Relaxed structures from a DFT study of an O vacancy near the interface of amorphous HfO2 on amorphous In2O3

They can include metastable forms and reference structures, such as a clean host or a free molecule. Learned potentials proposed many of the starting structures, and made any amorphous part.

A reaction's end (HHf40In52O157, charge +1), relaxed in r2SCAN:
250
Lattice="11 0 0 0 11 0 0 0 26.2338" pbc="T T T"
O 5.941 9.388 0.057
O 9.567 7.091 0.234
Hf 5.464 5.518 0.286
Hf 7.709 8.079 0.264
O 10.99 4.528 0.358
O 1.092 0.825 0.468
O 3.792 6.485 0.562
In 9.833 0.176 0.701
O 7.729 0.715 0.686
In 1.757 5.679 0.743
O 2.706 3.64 0.932
O 2.827 9.712 1.018
In 5.725 0.288 1.336
In 0.734 2.857 1.339
O 3.791 1.258 1.545
O 6.343 7.184 1.553
In 4.303 8.303 1.551
O 8.662 9.252 1.661
O 9.831 1.984 1.896
In 10.738 8.313 1.89
O 5.602 4.553 2.024
In 7.877 3.002 2.081
O 1.587 7.362 2.086
In 2.117 0.146 2.417
O 6.145 1.922 2.612
In 4.216 3.046 2.653
O 1.003 4.83 2.82
O 8.226 4.944 2.803
O 5.4 9.871 2.902
O 0.174 10.206 2.926
O 1.314 1.968 3.214
In 7.393 9.295 3.304
In 6.365 5.989 3.432
O 4.298 7.358 3.493
In 10.096 5.358 3.562
In 2.346 6.47 3.802
O 10.152 7.482 3.765
In 10.21 1.58 3.954
O 3.52 4.502 4.096
O 8.206 2.305 4.173
O 7.174 7.628 4.393
O 2.622 10.599 4.455
O 4.366 2.03 4.628
In 1.624 3.607 4.563
In 6.355 1.125 4.652
O 10.493 3.547 4.811
In 4.172 9.051 4.839
O 7.855 10.618 4.816
In 0.706 9.607 4.945
O 2.196 8.109 5.246
O 6.38 5.058 5.403
O 1.388 5.598 5.537
O 9.214 5.569 5.639
In 8.916 7.589 5.565
O 10.641 0.51 5.652
In 8.216 3.715 5.737
In 4.743 3.759 5.822
In 3.184 0.883 6.116
O 5.064 10.676 6.071
O 6.646 2.458 6.349
O 1.815 2.579 6.369
O 10.308 8.942 6.45
In 8.914 10.586 6.637
O 4.557 7.937 6.658
In 10.838 4.94 6.821
In 2.634 6.793 6.955
O 7.543 7.954 7.115
O 4.128 5.225 7.229
In 5.971 6.377 7.166
In 0.299 1.657 7.498
O 4.159 2.351 7.474
O 9.684 3.239 7.519
O 1.845 10.963 7.62
In 5.648 9.409 7.849
In 5.97 1.465 8.032
O 1.495 5.061 8.144
O 7.361 10.816 8.099
O 10.071 0.189 8.368
O 9.818 6.073 8.434
O 1.561 7.771 8.44
In 2.949 3.682 8.539
In 0.394 9.463 8.511
O 7.204 5.184 8.594
In 8.177 7.32 9.044
O 4.665 10.971 9.05
O 5.946 7.732 9.098
O 1.467 2.234 9.345
In 9.003 4.079 9.388
In 2.653 0.429 9.612
In 0.602 6.27 9.563
O 9.613 8.861 9.624
O 6.459 2.346 9.825
In 8.616 10.93 9.964
O 4.03 4.338 10.14
In 6.054 4.425 10.196
O 1.347 10.027 10.439
O 10.662 4.647 10.55
O 9.403 1.96 10.608
O 6.61 10.034 10.943
In 5.486 0.84 11.004
In 0.396 2.78 11.131
O 3.586 7.438 11.241
O 7.926 7.389 11.172
In 5.671 8.03 11.163
O 7.915 4.356 11.29
O 3.505 1.195 11.411
O 0.591 7.139 11.441
O 5.767 5.913 11.734
In 9.756 8.283 11.724
In 2.046 8.653 11.831
O 1.924 4.279 11.982
In 3.701 5.439 11.955
O 9.055 10.296 11.979
In 8.314 2.628 12.386
O 6.777 1.228 12.557
In 7.677 5.944 12.725
O 0.925 1.532 12.828
In 0.203 5.437 12.76
In 2.948 2.453 13.035
O 10.253 3.623 13.034
In 7.196 10.248 13.141
O 4.552 3.728 13.165
O 5.829 8.643 13.245
In 10.46 0.018 13.276
O 9.541 6.811 13.344
O 0.215 9.076 13.281
O 3.13 9.068 13.568
O 9.206 1.529 14.032
O 7.254 3.579 14.183
O 3.98 6.128 14.208
O 1.637 3.817 14.512
O 3.59 1.088 14.597
O 6.726 6.09 14.587
O 0.817 6.462 14.573
O 8.718 9.254 14.639
Hf 0.116 2.621 14.677
Hf 4.54 8.103 14.726
In 2.228 10.474 14.746
Hf 5.431 4.383 14.802
Hf 10.477 8.01 15.018
O 6.825 0.322 15.123
O 0.437 0.499 15.17
Hf 2.376 5.555 15.496
Hf 7.884 2.206 15.553
O 9.682 3.573 15.731
O 1.198 8.863 15.749
O 6.175 8.445 15.916
Hf 4.883 0.661 16.139
O 3.651 3.988 16.065
O 3.811 9.766 16.1
O 5.869 2.619 16.206
O 9.262 6.517 16.28
Hf 7.171 6.83 16.439
Hf 8.011 10.041 16.391
O 3.302 7.169 16.452
O 9.018 0.817 16.585
O 5.721 5.397 16.743
O 0.9 2.301 16.809
O 10.038 9.437 16.868
Hf 10.931 0.574 17.264
Hf 9.398 4.716 17.293
O 1.479 5.051 17.259
Hf 2.325 8.625 17.384
O 8.001 3.231 17.478
O 6.211 10.753 17.473
O 3.583 1.115 17.59
Hf 2.586 3.219 17.614
O 7.842 8.371 17.782
Hf 6.213 3.968 17.986
O 1.463 10.489 18.073
O 0.696 7.548 18.158
O 7.648 5.614 18.274
O 4.497 3.148 18.595
Hf 9.899 8.595 18.756
O 8.543 10.397 18.78
O 10.585 4.414 18.858
O 10.315 1.408 19.087
Hf 6.654 9.691 19.054
O 1.882 2.07 19.334
Hf 1.052 5.8 19.272
Hf 2.923 0.264 19.363
O 3.145 8.899 19.352
O 2.602 4.561 19.456
O 5.888 7.944 19.617
O 9.107 7.117 19.858
O 4.941 10.558 19.971
O 6.05 4.495 20.098
Hf 0.23 2.883 20.215
Hf 7.157 6.374 20.2
O 10.464 9.772 20.282
Hf 9.037 0.498 20.433
Hf 4.16 3.533 20.52
O 7.245 1.699 20.566
O 0.563 7.282 20.69
O 3.784 1.558 20.966
Hf 4.307 8.689 21
O 7.242 10.162 21.024
O 0.368 4.8 21.164
O 8.485 5.021 21.18
O 1.935 10.653 21.19
O 9.613 2.376 21.352
Hf 5.737 0.703 21.621
O 5.26 6.816 21.606
H 4.549 6.157 21.708
Hf 0.856 8.98 21.724
Hf 7.514 3.395 21.808
Hf 9.91 6.415 21.832
O 7.791 7.447 21.938
O 1.157 2.403 22.005
O 3.359 4.702 21.951
O 2.799 7.963 22.074
O 5.489 2.723 22.219
O 9.35 0.029 22.395
O 4.326 10.399 22.484
O 10.01 8.409 22.614
Hf 2.523 0.945 22.772
Hf 8.08 9.445 22.834
Hf 1.364 4.353 23.035
O 6.461 4.804 22.975
O 0.594 6.32 23.247
Hf 10.251 1.689 23.345
O 6.747 0.227 23.445
O 8.215 2.691 23.499
Hf 6.668 6.703 23.532
O 6.152 8.71 23.462
Hf 4.507 4.299 23.646
O 0.858 0.509 23.797
O 3.039 2.736 23.769
O 9.1 6.173 23.83
O 1.163 8.922 23.809
O 10.774 3.583 23.98
Hf 2.655 7.207 24.084
O 4.731 6.306 24.188
O 2.597 5.14 24.428
Hf 5.079 10.135 24.531
O 3.243 0.324 24.667
Hf 10.482 7.779 24.692
O 8.502 8.821 24.731
O 3.537 8.825 24.89
O 9.389 1.032 25.031
Hf 7.448 1.705 25.151
In 9.386 4.713 25.34
O 5.492 1.037 25.531
O 5.058 3.785 25.506
O 7.039 6.361 25.495
Hf 1.784 10.078 25.506
O 1.277 7.234 25.597
In 3.553 2.165 25.841
O 7.901 3.459 26.162
O 10.877 9.452 26.157

A reaction's end (HHf40In52O157, charge +1), relaxed in HSE06:
250
Lattice="11 0 0 0 11 0 0 0 26.2338" pbc="T T T"
O 10.859 9.474 0.023
O 9.52 7.149 0.301
Hf 7.723 8.088 0.259
O 5.774 9.437 0.297
O 0.012 4.507 0.38
Hf 5.565 5.496 0.364
O 3.862 6.435 0.526
In 9.819 0.219 0.649
O 1.023 0.826 0.583
In 1.783 5.662 0.611
O 7.728 0.831 0.733
O 2.72 3.657 0.993
O 2.733 9.694 1.109
In 5.729 0.331 1.412
In 0.76 2.879 1.423
In 4.213 8.288 1.388
O 3.785 1.272 1.613
O 6.505 7.098 1.616
O 8.634 9.318 1.7
O 9.888 1.952 1.925
In 10.725 8.316 1.924
In 7.94 2.864 2.054
O 5.584 4.598 2.13
O 1.511 7.228 2.067
In 2.103 0.155 2.463
O 6.124 2.011 2.629
In 4.207 3.067 2.709
O 1.004 4.744 2.882
O 8.31 4.748 2.92
O 0.219 10.144 3.068
O 1.349 1.953 3.293
O 5.641 10.22 3.267
In 6.599 5.902 3.44
O 4.193 7.596 3.368
In 7.478 9.236 3.379
In 10.161 5.321 3.619
In 2.354 6.467 3.793
O 10.082 7.427 3.76
In 10.273 1.484 3.959
O 8.243 2.078 4.134
O 3.494 4.523 4.162
O 7.218 7.57 4.452
O 2.66 10.591 4.52
In 6.34 0.992 4.59
In 1.591 3.618 4.648
O 4.368 2.036 4.659
O 10.455 3.445 4.807
In 4.203 9.085 4.855
In 0.781 9.601 5.038
O 7.895 10.493 4.953
O 2.225 8.064 5.288
O 6.425 5.017 5.413
In 8.301 3.582 5.608
O 1.297 5.597 5.557
In 8.979 7.511 5.643
O 10.697 0.479 5.695
O 9.224 5.484 5.656
In 4.793 3.752 5.817
In 3.203 0.899 6.142
O 5.068 10.711 6.174
O 6.683 2.398 6.259
O 1.822 2.552 6.417
O 10.351 8.912 6.457
O 4.623 7.949 6.626
In 8.986 10.554 6.677
In 10.778 4.949 6.977
In 2.62 6.755 6.985
In 6.015 6.37 7.141
O 4.178 5.243 7.214
O 7.592 7.867 7.159
In 0.335 1.598 7.531
O 4.203 2.381 7.467
O 9.644 3.141 7.459
O 1.883 10.931 7.629
In 5.988 1.399 7.913
In 5.696 9.372 7.872
O 1.559 5.029 8.133
O 7.392 10.781 8.076
O 10.055 6.427 8.281
O 10.118 0.129 8.392
O 1.656 7.708 8.54
In 2.966 3.64 8.553
O 7.275 5.158 8.612
In 0.397 9.327 8.579
O 4.702 10.985 9.025
In 8.271 7.191 9.06
O 5.952 7.696 9.09
O 1.507 2.193 9.366
In 8.719 3.546 9.37
In 2.67 0.386 9.618
O 6.606 2.388 9.642
In 0.667 6.096 9.675
O 9.577 8.878 9.662
In 8.62 10.823 9.986
O 10.447 4.406 10.054
O 4.051 4.237 10.165
In 6.041 4.484 10.184
O 1.387 9.992 10.422
O 9.319 1.838 10.627
O 6.677 10.028 10.845
In 5.585 0.828 10.896
In 0.369 2.905 11.099
In 5.677 8.024 11.141
O 7.937 7.327 11.153
O 7.821 4.272 11.333
O 3.58 7.453 11.258
O 3.614 1.161 11.353
O 0.471 7.164 11.423
O 1.686 4.737 11.564
O 5.739 5.926 11.706
In 9.703 8.292 11.769
In 2 8.614 11.841
In 3.662 5.439 11.942
O 9.05 10.306 12.034
In 8.282 2.592 12.435
O 6.746 1.183 12.53
O 0.971 1.611 12.736
In 7.658 5.911 12.716
O 10.245 3.698 12.893
In 0.228 5.531 12.919
In 3.053 2.262 13.05
O 4.457 3.727 13.11
O 5.832 8.687 13.168
O 0.189 9.067 13.248
In 7.208 10.25 13.198
In 10.484 0.006 13.332
O 9.502 6.811 13.369
O 3.115 9.123 13.523
O 9.272 1.574 14.013
O 3.962 6.113 14.147
O 7.202 3.456 14.195
O 1.628 3.943 14.234
O 3.659 1.054 14.63
Hf 0.135 2.691 14.583
O 6.711 6.004 14.561
O 8.728 9.325 14.632
Hf 4.513 8.123 14.68
Hf 5.419 4.312 14.794
O 0.763 6.423 14.75
In 2.251 10.482 14.788
O 0.519 0.604 15.129
Hf 10.408 8.024 15.074
O 6.885 0.338 15.194
Hf 2.449 5.52 15.494
Hf 7.946 2.191 15.619
O 1.156 8.889 15.638
O 9.687 3.617 15.672
O 6.165 8.42 15.821
O 3.612 3.873 15.935
O 3.84 9.775 16.056
Hf 4.935 0.613 16.211
O 9.174 6.497 16.237
O 5.911 2.591 16.283
O 3.323 7.227 16.292
Hf 7.114 6.822 16.447
Hf 8.089 10.047 16.466
O 9.16 0.794 16.583
O 0.931 2.523 16.616
O 5.708 5.33 16.7
O 9.993 9.225 16.845
Hf 9.381 4.745 17.282
Hf 2.208 8.557 17.282
Hf 0.097 0.859 17.372
O 1.875 5.136 17.422
O 8.054 3.213 17.48
O 6.221 10.696 17.562
O 3.691 1.127 17.679
Hf 2.622 3.173 17.651
O 7.813 8.354 17.749
O 1.446 10.463 17.841
Hf 6.263 3.969 17.997
O 0.664 7.461 18.098
O 7.643 5.59 18.261
O 4.439 3.419 18.574
O 10.665 4.507 18.754
Hf 9.926 8.59 18.803
O 8.54 10.339 18.787
O 10.107 1.579 19.036
O 1.547 1.727 18.983
O 3.004 9.017 19.115
Hf 6.643 9.562 19.093
O 5.822 7.734 19.248
Hf 2.87 0.123 19.351
Hf 1.203 5.833 19.353
O 2.219 3.99 19.639
H 3.138 6.547 19.672
O 8.987 7.23 19.916
Hf 0.263 2.94 20.142
O 6.133 4.422 20.121
O 10.519 9.877 20.245
O 4.889 10.174 20.203
Hf 7.107 6.366 20.253
Hf 8.988 0.547 20.416
Hf 4.138 8.068 20.547
O 7.208 1.715 20.611
Hf 4.174 3.528 20.554
O 0.464 7.394 20.605
O 3.841 1.54 20.668
O 7.273 10.172 21.024
O 0.297 4.881 21.155
O 1.925 10.734 21.222
O 9.627 2.424 21.343
O 8.455 5.075 21.253
O 5.436 6.811 21.475
Hf 5.689 0.623 21.594
Hf 0.836 9.063 21.726
Hf 7.444 3.441 21.821
Hf 9.892 6.489 21.84
O 1.17 2.445 21.948
O 3.255 4.638 21.946
O 2.779 8.088 22.011
O 7.809 7.5 22.052
O 5.398 2.749 22.184
O 9.348 0.069 22.376
O 10.009 8.471 22.64
O 4.243 10.923 22.79
Hf 2.479 1.031 22.852
Hf 8.072 9.505 22.889
Hf 1.356 4.411 22.982
O 6.418 4.809 23.081
O 0.723 6.439 23.118
Hf 10.227 1.737 23.294
Hf 6.402 6.819 23.393
O 6.784 0.289 23.473
O 8.217 2.757 23.514
Hf 4.434 4.368 23.624
O 6.134 8.849 23.598
O 0.825 0.575 23.838
O 3.017 2.785 23.82
O 1.13 9.006 23.831
O 9.327 6.205 23.927
O 4.513 6.421 23.946
O 10.797 3.601 23.959
Hf 2.58 7.276 23.995
O 2.511 5.185 24.464
Hf 5.001 10.265 24.583
Hf 10.461 7.836 24.708
O 8.554 8.944 24.799
O 3.135 0.429 24.913
O 3.482 8.9 24.918
O 9.359 1.074 25.015
Hf 7.441 1.743 25.115
In 9.448 4.646 25.299
O 6.865 6.541 25.393
O 5.022 3.874 25.51
O 5.502 1.091 25.587
O 1.245 7.274 25.588
Hf 1.748 10.106 25.558
In 3.58 2.24 25.894
O 7.893 3.53 26.176

A reaction's end (HHf40In52O157, charge +1), relaxed in HSE06:
250
Lattice="11 0 0 0 11 0 0 0 26.2338" pbc="T T T"
O 10.856 9.491 0.021
Hf 7.69 8.116 0.248
O 9.496 7.166 0.302
O 5.763 9.453 0.292
O 10.982 4.533 0.398
Hf 5.545 5.513 0.365
O 3.844 6.455 0.53
In 9.813 0.227 0.64
O 1.03 0.849 0.562
In 1.767 5.675 0.609
O 7.723 0.833 0.732
O 2.7 3.666 0.997
O 2.727 9.714 1.095
In 5.718 0.343 1.403
In 0.745 2.892 1.417
In 4.205 8.307 1.385
O 3.774 1.283 1.614
O 6.484 7.121 1.624
O 8.625 9.324 1.699
O 9.883 1.957 1.918
In 10.707 8.325 1.916
In 7.932 2.867 2.042
O 5.571 4.612 2.132
O 1.492 7.24 2.074
In 2.093 0.165 2.455
O 6.115 2.02 2.625
In 4.199 3.078 2.704
O 8.299 4.748 2.928
O 0.998 4.755 2.89
O 0.208 10.159 3.064
O 1.338 1.961 3.29
O 5.632 10.231 3.264
In 6.59 5.912 3.436
O 4.178 7.608 3.366
In 7.465 9.239 3.372
In 10.152 5.33 3.61
In 2.346 6.475 3.791
O 10.071 7.436 3.758
In 10.268 1.485 3.953
O 8.24 2.078 4.125
O 3.489 4.528 4.164
O 7.204 7.577 4.455
O 2.652 10.598 4.517
In 6.338 0.997 4.579
In 1.586 3.622 4.645
O 4.365 2.04 4.657
O 10.448 3.45 4.81
In 4.196 9.091 4.852
In 0.774 9.605 5.029
O 7.889 10.493 4.951
O 2.219 8.072 5.291
O 6.421 5.022 5.412
In 8.298 3.59 5.592
O 1.301 5.603 5.562
In 8.972 7.521 5.634
O 10.694 0.486 5.695
O 9.219 5.492 5.653
In 4.791 3.755 5.813
In 3.201 0.904 6.137
O 5.064 10.713 6.174
O 6.686 2.402 6.252
O 1.824 2.56 6.419
O 10.349 8.917 6.456
O 4.62 7.948 6.624
In 8.985 10.559 6.672
In 10.778 4.954 6.964
In 2.62 6.759 6.983
In 6.015 6.371 7.136
O 4.176 5.242 7.218
O 7.592 7.872 7.156
In 0.334 1.604 7.529
O 4.207 2.379 7.465
O 9.655 3.147 7.469
O 1.885 10.937 7.633
In 5.993 1.399 7.904
In 5.701 9.372 7.861
O 1.552 5.029 8.138
O 7.396 10.781 8.074
O 10.049 6.418 8.284
O 10.12 0.131 8.391
In 2.966 3.642 8.54
O 1.653 7.712 8.539
O 7.282 5.16 8.613
In 0.402 9.336 8.575
O 4.71 10.984 9.027
In 8.271 7.197 9.057
O 5.959 7.701 9.085
O 1.509 2.196 9.369
In 8.735 3.555 9.375
In 2.678 0.391 9.615
O 6.622 2.384 9.633
In 0.66 6.105 9.669
O 9.587 8.876 9.667
In 8.632 10.822 9.987
O 10.444 4.425 10.103
O 4.059 4.216 10.159
In 6.049 4.471 10.174
O 1.391 9.999 10.428
O 9.338 1.838 10.629
O 6.699 10.027 10.846
In 5.6 0.827 10.887
In 0.383 2.898 11.102
In 5.682 8.028 11.132
O 7.942 7.331 11.154
O 3.588 7.459 11.231
O 3.628 1.166 11.348
O 7.821 4.261 11.343
O 0.481 7.171 11.425
O 1.694 4.737 11.571
O 5.741 5.926 11.684
In 9.71 8.288 11.777
In 2.017 8.616 11.834
In 3.671 5.437 11.907
O 9.074 10.299 12.043
In 8.307 2.58 12.44
O 6.768 1.179 12.515
O 0.978 1.591 12.744
In 7.652 5.911 12.703
O 10.26 3.68 12.906
In 0.205 5.527 12.894
In 3.072 2.246 13.053
O 4.474 3.728 13.13
O 5.835 8.689 13.162
In 7.227 10.244 13.194
O 0.212 9.051 13.289
In 10.517 10.994 13.332
O 9.505 6.802 13.367
O 3.114 9.115 13.528
O 9.306 1.555 14.024
O 3.92 6.149 14.079
O 7.238 3.416 14.206
O 1.662 3.9 14.211
O 6.701 5.964 14.549
O 3.67 1.014 14.61
Hf 0.151 2.668 14.59
O 8.745 9.291 14.649
Hf 4.522 8.134 14.683
Hf 5.471 4.246 14.81
O 0.755 6.366 14.763
In 2.255 10.433 14.835
Hf 10.427 8.016 15.098
O 6.917 0.332 15.158
O 0.543 0.576 15.16
Hf 2.499 5.5 15.358
Hf 7.986 2.159 15.637
O 9.706 3.604 15.677
O 1.193 8.82 15.714
O 6.194 8.397 15.796
O 3.615 3.864 15.929
O 3.879 9.754 16.059
Hf 4.965 0.595 16.177
O 9.191 6.487 16.234
O 5.932 2.574 16.278
O 3.347 7.193 16.288
Hf 7.135 6.805 16.436
Hf 8.082 10.021 16.478
O 9.186 0.766 16.6
O 0.946 2.527 16.616
O 5.728 5.305 16.702
O 10.002 9.223 16.873
Hf 9.393 4.731 17.285
Hf 0.14 0.815 17.391
Hf 2.246 8.5 17.381
O 8.074 3.194 17.496
O 2.111 5.237 17.49
O 6.253 10.672 17.472
O 3.672 1.168 17.61
Hf 2.67 3.033 17.656
H 2.943 5.663 17.793
O 7.785 8.33 17.77
O 1.516 10.41 17.884
Hf 6.286 3.951 18.02
O 0.655 7.458 18.184
O 7.656 5.585 18.255
O 4.444 3.426 18.582
O 10.755 4.492 18.672
Hf 9.871 8.599 18.822
O 8.476 10.333 18.815
O 10.124 1.551 19.031
O 1.551 1.688 18.955
Hf 6.544 9.625 19.125
O 3.188 8.997 19.193
Hf 2.934 0.119 19.401
O 5.774 7.791 19.367
Hf 1.174 5.896 19.505
O 2.182 3.953 19.631
O 9.014 7.189 19.927
O 4.971 10.738 19.881
Hf 0.273 2.937 20.122
O 6.164 4.42 20.096
Hf 7.111 6.374 20.23
O 10.491 9.877 20.251
Hf 8.956 0.572 20.416
Hf 3.943 7.593 20.484
O 7.22 1.77 20.618
Hf 4.115 3.643 20.557
O 0.449 7.408 20.699
O 3.662 1.677 20.791
O 7.177 10.204 21.048
O 0.257 4.887 21.169
O 1.932 10.719 21.202
O 9.625 2.441 21.321
O 8.419 5.107 21.299
Hf 5.639 0.737 21.538
O 5.408 6.594 21.471
Hf 7.426 3.471 21.848
Hf 0.812 9.099 21.759
Hf 9.851 6.513 21.888
O 1.118 2.462 21.966
O 3.188 4.703 21.979
O 7.752 7.541 22.02
O 2.732 8.015 22.01
O 5.37 2.816 22.157
O 9.311 0.085 22.361
O 9.971 8.493 22.662
O 4.254 10.921 22.735
Hf 2.493 1.064 22.808
Hf 8.015 9.532 22.898
Hf 1.314 4.419 23.026
O 6.423 4.777 23.189
O 0.648 6.419 23.185
Hf 10.226 1.742 23.272
Hf 6.397 6.801 23.384
O 6.775 0.289 23.515
O 8.213 2.734 23.504
Hf 4.41 4.386 23.648
O 6.121 8.828 23.632
O 0.824 0.556 23.78
O 2.987 2.81 23.821
O 1.114 9 23.836
O 9.241 6.232 23.94
O 10.756 3.603 23.99
O 4.499 6.432 23.955
Hf 2.564 7.286 24.017
O 2.483 5.199 24.5
Hf 4.999 10.288 24.551
Hf 10.434 7.851 24.724
O 8.539 8.976 24.81
O 3.133 0.446 24.868
O 3.468 8.918 24.905
O 9.367 1.075 25.009
Hf 7.441 1.727 25.106
In 9.414 4.669 25.315
O 6.84 6.56 25.401
O 4.972 3.892 25.531
Hf 1.744 10.126 25.539
O 5.484 1.109 25.59
O 1.228 7.3 25.607
In 3.554 2.241 25.897
O 7.87 3.534 26.174
